Relaxed crystal structures

TaV2Se6 (P-31m), relaxed in r2SCAN+rVV10:
{"group": "P-31m", "cell": {"a": 6.036, "c": 6.148}, "sites": [["Ta", "1a", 0, 0, 0], ["V", "2c", "1/3", "2/3", 0], ["Se", "6k", 0.3379, 0, 0.2518]]}

TaV2Te6 (C2/m), relaxed in r2SCAN+rVV10:
{"group": "C2/m", "cell": {"a": 6.547, "b": 11.171, "c": 6.64, "beta": 90.02}, "sites": [["Ta", "2a", 0, 0, 0], ["V", "4g", 0, 0.3469, 0], ["Te", "4i", 0.3325, 0, 0.2665], ["Te", "8j", 0.1672, 0.1719, 0.75]]}

TaV2S6 (P21/m), relaxed in r2SCAN+rVV10:
{"group": "P2_1/m", "cell": {"a": 5.782, "b": 10.022, "c": 5.822, "beta": 90.03}, "sites": [["Ta", "2e", 0.012, 0.25, 0.2696], ["V", "4f", 0.0022, 0.0886, 0.773], ["S", "2e", 0.256, 0.25, 0.9215], ["S", "2e", 0.7531, 0.25, 0.5967], ["S", "4f", 0.2409, 0.0768, 0.4239], ["S", "4f", 0.2498, 0.5822, 0.9147]]}
